Relaxed structures: amorphous Ge11Ga9Te56Se24

A learned potential made each cell by melting and quenching, and DFT then relaxed it at 0 K.

A cell of the glass, with its volume free (Ga8Ge11Se24Te55), relaxed in r2SCAN+rVV10:
98
Lattice="14.8694 0 0 0 14.8694 0 0 0 14.8694" pbc="T T T"
Se 7.458 8.774 0.162
Se 2.387 2.546 0.285
Te 13.748 11.952 0.316
Te 2.497 13.367 0.255
Ga 13.364 6.506 0.714
Ga 9.285 7.402 0.76
Te 3.926 8.821 0.908
Te 8.501 2.784 1.013
Se 5.692 4.684 1.032
Te 9.876 13.655 1.004
Se 13.93 0.773 1.075
Te 0.524 9.936 1.214
Te 11.701 8.462 1.375
Se 12.191 4.416 1.494
Se 5.177 1.321 1.747
Te 5.068 11.421 2.013
Te 0.644 6.469 2.177
Te 10.209 1.197 2.449
Ga 6.906 9.484 2.356
Te 11.677 12.153 2.372
Ge 0.521 3.799 2.734
Se 8.858 6.171 2.858
Ga 6.354 5.871 3.02
Se 5.247 7.993 3.369
Se 8.797 10.147 3.624
Te 5.971 14.51 3.559
Se 2.719 3.687 3.925
Te 1.596 0.617 3.987
Te 0.43 12.889 4.049
Ge 9.213 7.996 4.46
Se 6.169 4.255 4.736
Te 12.773 13.408 5.025
Te 13.939 4.719 5.058
Te 11.731 7.962 5.059
Te 3.744 14.495 5.319
Te 0.383 8.525 5.472
Ge 1.633 4.905 5.631
Te 9.134 14.419 5.588
Se 2.508 7.138 5.671
Te 7.03 12.54 5.828
Te 4.066 10.394 6.012
Te 13.492 2.217 6.336
Se 9.315 3.606 6.301
Se 7.766 7.661 6.278
Ga 7.551 5.261 6.384
Te 2.089 11.966 7.181
Te 5.263 1.485 7.709
Te 11.007 7.559 7.733
Ge 10.352 13.817 7.809
Se 2.043 4.197 7.853
Te 12.981 13.95 7.864
Te 14.748 9.334 8.032
Ge 0.31 2.634 8.294
Te 10.976 3.602 8.254
Te 5.782 13.248 8.321
Se 9.241 11.782 8.418
Te 5.869 10.327 8.482
Se 1.287 0.457 8.558
Te 6.021 5.178 8.622
Te 13.471 6.97 8.816
Te 7.185 2.693 9.434
Te 3.534 8.231 9.5
Ge 3.384 1.034 9.557
Te 9.798 0.75 9.701
Te 11.013 10.489 9.931
Te 2.337 11.748 9.921
Te 7.989 6.718 10.056
Se 13.969 3.352 10.187
Te 9.634 4.529 10.599
Te 1.755 6.551 10.876
Te 4.056 13.711 10.938
Te 3.303 3.174 11.026
Te 8.318 13.469 11.014
Te 7.087 9.911 11.131
Ga 0.809 2.7 11.73
Ge 4.972 8.53 11.67
Te 14.321 12.147 11.799
Te 13.168 9.588 11.923
Ge 10.488 12.175 11.866
Se 0.624 0.414 12.384
Te 12.281 13.98 12.365
Te 5.866 6.27 12.599
Te 5.605 1.303 12.781
Te 8.22 0.421 13.249
Se 11.644 2.692 13.159
Se 13.708 6.442 13.191
Se 3.474 9.685 13.196
Te 1.144 7.984 13.268
Se 9.693 6.042 13.693
Se 9.791 11.008 13.823
Te 0.642 4.166 13.947
Ga 12 10.17 14.23
Te 3.915 5.981 14.598
Ge 1.085 0.621 14.709
Ge 10.454 4.064 14.675
Te 6.357 12.59 14.73
Ge 4.747 14.676 14.839
Ga 13.355 2.807 14.85

A cell of the glass, with its volume free (Ga10Ge11Se24Te57), relaxed in r2SCAN+rVV10:
102
Lattice="15.1225 0 0 0 15.1225 0 0 0 15.1225" pbc="T T T"
Te 0.888 3.122 0.383
Te 10.409 12.77 0.517
Te 3.812 14.84 0.726
Te 13.37 14.364 0.849
Te 12.14 9.236 0.882
Ge 7.991 9.342 1.009
Te 7.885 3.95 1.141
Se 10.893 1.892 1.206
Te 5.45 5.367 1.226
Ge 11.178 6.849 1.187
Se 7.43 0.237 1.324
Te 14.785 12.083 1.526
Te 2.9 7.563 1.621
Ge 14.435 7.99 1.843
Ge 9.667 15.046 1.831
Ga 6.868 13.103 1.928
Te 0.139 0.974 2.072
Te 4.357 2.02 2.123
Se 4.522 12.901 2.223
Se 6.007 9.375 2.408
Te 8.867 6.908 2.498
Ge 10.105 10.686 2.547
Te 13.042 5.743 2.6
Te 1.652 5.737 3.431
Ga 11.12 1.955 3.615
Ga 7.598 3.549 3.697
Se 11.946 11.9 3.697
Se 8.231 12.284 3.794
Se 10.331 14.9 4.12
Te 2.506 2.309 4.182
Ga 7.284 10.122 4.261
Se 6.519 5.55 4.539
Te 9.586 8.684 4.549
Te 14.792 8.8 4.543
Te 13.677 2.072 4.625
Se 9.887 3.729 4.792
Te 1.86 10.631 4.814
Se 6.82 1.605 4.853
Te 13.934 14.485 5.194
Te 12.883 10.599 5.606
Te 4.44 12.728 5.826
Te 2.704 6.435 5.949
Te 2.48 0.203 5.983
Ge 8.552 2.249 6.31
Te 5.647 10.216 6.453
Te 0.07 4.58 6.844
Ge 6.194 4.971 6.805
Te 12.859 2.975 7.276
Te 3.756 4.251 7.29
Te 10.122 0.452 7.367
Te 2.243 9.507 7.371
Te 6.697 7.275 7.916
Ga 14.197 14.339 7.861
Se 7.758 3.66 8.047
Te 4.132 0.881 8.207
Se 7.245 13.402 8.277
Te 14.167 6.661 8.356
Te 12.076 12.9 8.442
Ga 4.708 13.466 8.369
Se 9.48 10.057 8.542
Ge 7.31 11.007 8.459
Se 1.007 13.02 8.483
Te 0.14 10.624 8.738
Te 14.815 1.488 8.986
Te 12.119 8.824 9.208
Te 11.037 6.268 9.855
Te 9.539 1.26 9.972
Se 3.787 12.087 10.125
Te 2.962 7.994 10.201
Te 5.531 6.907 10.349
Ga 8.177 14.224 10.435
Te 5.132 2.675 10.831
Se 6.796 10.347 10.797
Te 1.615 0.13 10.868
Ge 14.598 5.96 10.932
Ga 9.27 10.447 10.921
Te 2.059 5.445 11.032
Se 8.779 6.359 11.007
Ge 12.093 13.133 11.011
Se 9.752 12.729 11.647
Ga 12.665 9.255 11.718
Ge 5.509 12.229 11.726
Te 13.687 3.636 11.788
Te 12.445 0.401 11.995
Se 6.459 14.353 12.077
Te 2.803 2.242 12.381
Se 14.309 7.702 12.515
Te 13.606 11.56 12.462
Se 10.421 9.424 12.786
Te 6.917 2.704 12.927
Te 1.486 10.278 12.977
Te 14.908 14.889 13.082
Ga 9.268 7.287 13.16
Te 4.866 4.733 13.667
Te 3.828 8.935 13.856
Se 4.944 11.536 13.905
Te 2.307 6.367 14.234
Se 7.241 8.08 14.192
Se 10.691 5.714 14.299
Te 13.713 4.304 14.496
Te 7.809 11.879 14.82
Te 1.752 12.278 14.848

A cell of the glass, with its volume free (Ga8Ge11Se24Te55), relaxed in r2SCAN+rVV10:
98
Lattice="14.817 0 0 0 14.817 0 0 0 14.817" pbc="T T T"
Te 5.344 4.334 0.026
Se 10.671 13.977 0.196
Te 8.289 6.929 0.297
Te 2.617 4.368 0.478
Se 14.152 5.53 0.602
Te 2.176 8.112 0.579
Ga 12.281 12.091 0.606
Te 5.367 13.195 0.684
Te 10.858 7.764 0.941
Ge 11.833 5.328 1.106
Se 13.65 1.566 1.334
Se 9.47 2.357 1.34
Ge 9.272 12.421 1.467
Se 14.423 12.602 1.518
Te 7.064 9.324 1.684
Ga 11.368 0.951 1.85
Te 2.7 10.405 2.007
Te 5.983 2.812 2.259
Te 3.297 14.707 2.321
Se 10.962 11.073 2.388
Ge 13.81 14.481 2.798
Te 5.671 11.507 3.12
Te 13.625 9.07 3.153
Te 7.671 13.583 3.159
Se 11.927 4.546 3.347
Ga 9.675 3.802 3.382
Te 4.37 6.552 3.356
Se 8.407 5.846 3.546
Ge 6.269 4.875 3.822
Se 11.731 14.663 3.919
Te 0.675 3.075 4.078
Se 0.254 5.676 4.266
Te 4.784 0.587 4.515
Te 0.904 14.637 4.604
Te 1.061 8.719 4.73
Te 8.738 1.816 4.811
Te 9.452 9.709 4.988
Ga 12.058 9.137 5.184
Te 5.291 8.155 5.494
Te 2.345 11.117 5.519
Se 5.974 4.093 6.084
Te 2.335 3.068 6.295
Te 4.96 13.236 6.301
Te 9.134 12.479 6.362
Ge 14.199 5.791 6.471
Se 14.203 0.18 6.66
Se 12.109 7.123 6.688
Se 12.994 10.758 6.757
Ge 6.234 6.239 7.03
Se 13.083 3.783 7.094
Ge 8.72 8.819 7.338
Te 9.771 2.156 7.362
Ge 0.149 2.322 7.418
Se 8.591 6.467 7.502
Se 6.613 9.844 7.75
Ga 10.987 11.609 7.924
Se 1.011 6.532 7.99
Te 5.805 0.287 8.221
Te 2.319 10.497 8.18
Ga 12.605 8.898 8.333
Te 8.647 14.645 8.371
Te 1.004 12.848 8.972
Se 10.243 9.523 9.122
Te 12.357 13.167 9.447
Te 3.204 4.705 9.477
Te 5.372 6.343 9.482
Te 2.669 0.439 9.825
Te 0.317 1.943 9.987
Te 6.875 2.781 9.975
Ga 14.482 6.638 10.015
Te 12.411 5.051 10.099
Se 13.914 8.962 10.236
Ge 6.878 9.575 10.231
Te 10.704 1.476 10.893
Te 4.226 9.48 10.897
Te 7.401 12.12 11.06
Te 4.379 2.832 11.306
Se 0.818 11.958 11.472
Te 4.673 12.414 11.499
Te 11.017 13.019 11.819
Ga 8.403 2.071 12.008
Se 0.994 6.123 12.004
Te 7.927 7.838 12.346
Te 11.644 6.439 12.404
Te 14.617 13.864 12.743
Te 5.222 0.238 13.105
Te 12.267 2.08 13.101
Se 8.747 4.189 13.069
Te 5.192 8.035 13.125
Te 1.533 3.009 13.156
Te 11.904 10.658 13.249
Se 7.778 0.214 13.387
Ge 14.028 6.849 13.407
Te 1.967 0.291 13.996
Te 14.68 9.344 14.059
Te 3.455 11.508 14.316
Ge 10.637 3.687 14.399
Te 7.863 11.058 14.494

A cell of the glass, with its volume free (Ga10Ge11Se24Te57), relaxed in r2SCAN+rVV10:
102
Lattice="14.9377 0 0 0 14.9377 0 0 0 14.9377" pbc="T T T"
Te 2.901 7.569 0.399
Se 11.557 10.002 0.499
Te 6.521 5.094 0.593
Te 6.294 0.642 0.698
Te 12.074 2.325 0.743
Te 8.005 8.864 0.717
Se 0.538 11.106 0.939
Se 9.066 12.637 1.082
Te 2.609 14.009 1.342
Se 11.326 6.243 1.433
Te 4.326 9.565 1.702
Ga 11.188 13.469 1.765
Te 3.176 3.46 1.92
Ge 4.114 1.045 2.131
Se 14.455 4.876 2.195
Ge 9.277 7.13 2.17
Te 7.716 3.175 2.344
Ga 7.494 13.768 2.431
Se 14.53 1.005 2.566
Se 10.81 0.771 2.67
Ge 11.845 9.981 2.831
Ga 0.798 2.995 3.043
Te 5.365 12.363 3.074
Se 12.456 12.195 3.405
Te 13.906 8.496 3.461
Te 2.501 10.307 3.708
Te 8.507 5.3 3.941
Te 9.598 9.149 3.856
Ga 12.747 1.071 4.168
Se 2.153 6.622 4.297
Te 5.768 7.635 4.267
Te 4.916 1.029 4.635
Ge 14.783 5.539 4.738
Te 7.961 14.676 4.928
Ge 3.386 4.513 5.153
Ge 4.438 9.641 5.305
Te 12.188 3.3 5.502
Se 1.122 3.355 5.46
Te 6.253 11.58 5.592
Te 3.033 14.17 5.59
Te 9.708 12.655 5.715
Te 12.876 14.002 5.87
Ge 13.954 9.046 6.001
Te 10.764 6.963 6.301
Te 9.079 3.016 6.406
Te 0.411 11.208 6.379
Ga 2.039 7.136 6.649
Te 6.853 6.844 6.756
Te 11.617 9.516 7.037
Se 14.66 7.058 7.197
Se 3.371 9.065 7.423
Te 6.496 2.746 7.638
Te 7.979 9.496 7.691
Se 14.033 0.345 7.773
Ge 12.473 2.123 7.823
Se 3.125 5.285 7.779
Te 3.204 0.211 8.157
Ga 4.704 7.082 8.2
Te 10.1 1.155 8.371
Te 8.954 12.294 8.355
Te 5.814 14.419 8.677
Te 10.99 5.914 8.883
Te 0.112 11.458 9.102
Te 12.248 11.823 9.183
Te 13.53 3.75 9.572
Te 8.405 6.177 9.781
Ga 6.598 9.815 9.892
Te 4.969 11.994 9.994
Te 7.591 3.393 10.118
Te 0.538 1.917 10.329
Se 13.962 7.736 10.466
Te 11.845 14.316 10.532
Te 5.169 7.734 10.644
Te 1.549 7.846 10.811
Te 1.684 5.098 11.406
Se 8.249 10.58 11.496
Te 5.11 2.743 11.624
Se 7.833 14.426 11.931
Se 10.569 2.798 12.015
Ge 6.726 12.303 12.025
Te 3.521 14.706 12.193
Se 2.251 10.578 12.342
Se 10.852 7.955 12.537
Ge 13.136 8.587 12.52
Se 13.265 10.992 12.461
Te 1.308 12.984 12.493
Te 14.374 0.945 12.661
Te 10.211 13.712 12.739
Te 4.027 4.834 12.968
Te 12.672 4.131 13.202
Te 8.519 5.002 13.502
Te 6.885 7.509 13.544
Ga 11.026 6.105 14.024
Se 5.709 11.767 14.093
Te 1.285 2.15 14.346
Se 14.413 7.84 14.321
Ga 1.366 9.437 14.308
Te 9.571 2.296 14.359
Ga 4.515 13.818 14.439
Te 0.409 4.846 14.519
Ge 13.385 11.391 14.808
Se 12.747 13.68 14.843

A cell of the glass, with its volume free (Ga8Ge11Se24Te55), relaxed in r2SCAN+rVV10:
98
Lattice="14.95 0 0 0 14.95 0 0 0 14.95" pbc="T T T"
Te 11.341 14.487 0.002
Te 3.185 3.241 0.075
Te 12.942 8.591 0.14
Te 7.289 4.411 0.279
Te 6.699 10.374 0.543
Ga 11.303 3.807 0.664
Ge 7.79 12.951 0.725
Te 1.192 6.805 1.105
Se 14.646 14.135 1.173
Te 3.508 14.112 1.332
Te 7.628 1.881 1.354
Te 9.593 5.701 1.351
Te 9.925 11.037 1.844
Se 11.366 2.098 2.333
Te 0.787 12.249 2.523
Te 4.164 2.8 2.635
Te 2.145 8.77 2.73
Te 12.902 6.637 2.993
Ge 6.315 9.447 2.992
Se 7.322 13.746 2.974
Te 5.513 6.93 3.177
Ga 5.059 13.059 3.349
Se 13.713 10.978 3.442
Te 0.101 1.139 3.796
Te 8.854 9.344 3.768
Te 1.979 3.36 4.124
Ge 11.145 3.54 4.22
Te 9.068 5.11 4.155
Se 4.783 10.828 4.171
Se 12.328 14.366 4.339
Se 13.321 4.582 4.384
Ga 1.448 13.842 4.683
Te 1.853 7.465 5.177
Te 12.075 8.287 5.207
Te 3.861 14.357 5.301
Ga 13.188 12.355 5.365
Te 6.785 1.644 5.597
Te 4.786 7.38 5.776
Te 1.008 10.226 6.005
Se 14.532 1.895 6.221
Se 9.058 13.699 6.24
Ge 12.414 0.808 6.25
Se 10.693 2.411 6.26
Te 7.825 7.621 6.514
Se 0.253 12.917 6.571
Se 11.766 11.134 6.837
Te 5.874 3.667 7.144
Te 8.443 4.985 7.145
Se 11.859 6.64 7.071
Ga 7.938 0.393 7.566
Te 14.369 5.772 7.728
Se 6.758 10.91 7.697
Ge 10.683 13.017 7.735
Te 2.87 2.263 7.827
Se 12.333 14.661 8.337
Te 2.213 9.791 8.512
Te 2.334 4.806 8.836
Ga 7.13 8.789 8.8
Se 8.998 1.728 9.246
Te 3.138 12.238 9.204
Se 6.341 14.131 9.219
Ge 7.583 12.077 9.535
Te 4.906 7.857 9.83
Se 9.308 8.477 9.757
Te 12.971 9.188 9.881
Se 9.886 12.481 9.891
Ge 13.735 6.684 10.095
Se 12.208 3.04 10.161
Te 3.175 0.928 10.276
Te 1.054 13.774 10.382
Te 7.421 4.52 10.628
Ga 7.373 0.861 10.728
Te 11.487 5.433 10.655
Te 1.151 3.87 11.293
Te 5.584 2.618 11.506
Te 0.026 10.081 11.49
Se 6.986 11.004 11.596
Te 0.753 6.574 11.837
Ge 8.906 9.578 11.795
Te 6.124 6.548 11.936
Te 11.81 14.486 12.243
Ge 12.223 2.103 12.34
Te 4.541 13.246 12.373
Se 8.076 14.62 12.736
Se 10.635 10.913 12.78
Se 10.264 3.081 13.433
Te 0.521 13.888 13.375
Te 8.814 7.734 13.639
Te 14.399 2.554 13.804
Te 4.748 9.368 13.797
Te 13.941 10.957 14.003
Ge 2.75 12.738 14.153
Ga 9.279 1.041 14.399
Te 2.194 10.158 14.449
Te 5.838 14.826 14.352
Te 3.464 5.954 14.645
Te 13.42 4.96 14.675
Ge 10.518 9.462 14.679

A cell of the glass, with its volume free (Ga10Ge11Se24Te57), relaxed in r2SCAN+rVV10:
102
Lattice="15.0122 0 0 0 15.0122 0 0 0 15.0122" pbc="T T T"
Te 7.571 6.364 0.026
Te 3.067 1.334 0.068
Ge 5.702 11.405 0.189
Te 12.53 8.21 0.328
Te 6.441 3.704 0.702
Ge 4.689 14.395 0.664
Te 13.984 5.275 0.973
Se 3.713 12.303 1.229
Te 15.001 11.248 1.322
Se 7.435 11.321 1.801
Te 11.132 2.968 1.874
Te 1.517 7.233 1.881
Te 0.289 2.974 1.976
Ge 13.204 9.694 2.35
Se 6.088 0.112 2.52
Te 9.505 0.855 2.482
Te 3.439 9.106 2.632
Se 10.773 6.811 2.8
Te 5.641 7.567 3.125
Te 4.336 3.934 3.286
Ge 12.923 5.938 3.289
Se 11.366 10.725 3.331
Se 13.419 0.3 3.394
Ga 6.625 12.867 3.436
Se 2.358 0.225 3.64
Ga 4.408 1.389 3.897
Ga 12.352 2.387 4.104
Te 1.698 4.25 4.085
Te 14.28 8.075 4.263
Ga 10.739 8.621 4.438
Se 8.429 4.293 4.471
Te 0.447 12.138 4.487
Se 4.789 11.847 4.663
Ge 8.947 1.996 4.751
Se 8.589 13.128 4.787
Se 13.366 4.423 5.027
Ga 2.805 13.365 5.026
Se 8.483 8.827 5.204
Ge 13.72 14.026 5.295
Te 5.164 8.076 5.864
Se 10.972 1.703 5.983
Se 12.463 8.256 6.064
Se 4.941 1.274 6.231
Ge 7.278 1.305 6.441
Te 11.943 12.351 6.413
Ga 8.492 4.65 6.815
Te 2.396 7.298 6.877
Se 14.535 0.509 7.017
Ga 5.3 12.428 6.99
Te 2.549 3.502 7.081
Te 7.661 13.735 7.124
Se 8.747 9.648 7.414
Te 2.448 10.074 7.391
Te 14.756 11.053 7.358
Se 3.121 13.311 7.435
Te 6.302 6.184 7.584
Se 10.166 5.913 7.97
Se 7.911 2.752 8.208
Te 0.206 4.169 8.316
Ga 8.482 7.496 8.523
Te 11.006 13.82 8.547
Te 15.002 6.961 8.58
Te 5.985 10.524 8.718
Ge 12.967 0.46 8.812
Te 11.832 2.839 9.05
Te 4.406 3.308 9.393
Te 11.743 9.213 9.686
Te 1.836 0.156 9.844
Te 6.09 14.752 9.88
Te 13.705 11.134 9.993
Te 3.43 5.966 10.356
Te 1.939 11.062 10.601
Se 4.561 11.314 10.741
Se 8.037 7.549 10.976
Te 1.37 8.015 10.968
Te 8.543 0.253 11.05
Ge 2.794 2.215 11.141
Te 14.385 14.813 11.087
Te 8.465 11.698 11.439
Te 12.399 7.352 11.598
Te 12.001 3.157 11.824
Te 8.421 2.903 11.86
Ge 4.4 13.878 11.915
Se 1.171 3.641 12.14
Ge 14.351 2.163 12.394
Te 5.298 6.121 12.458
Ga 9.977 7.32 12.527
Ga 7.559 9.498 12.553
Te 10.975 11.438 12.599
Te 4.692 1.722 12.861
Te 1.898 11.979 13.134
Te 11.465 0.302 13.617
Te 5.256 9.263 13.816
Te 6.456 13.583 13.823
Te 14.437 9.825 13.938
Te 9.868 5.187 13.997
Te 1.682 7.362 14.073
Se 9.12 8.81 14.241
Te 8.255 1.987 14.517
Te 3.732 5.37 14.599
Te 13.984 1.034 14.713
Te 10.902 12.922 14.901
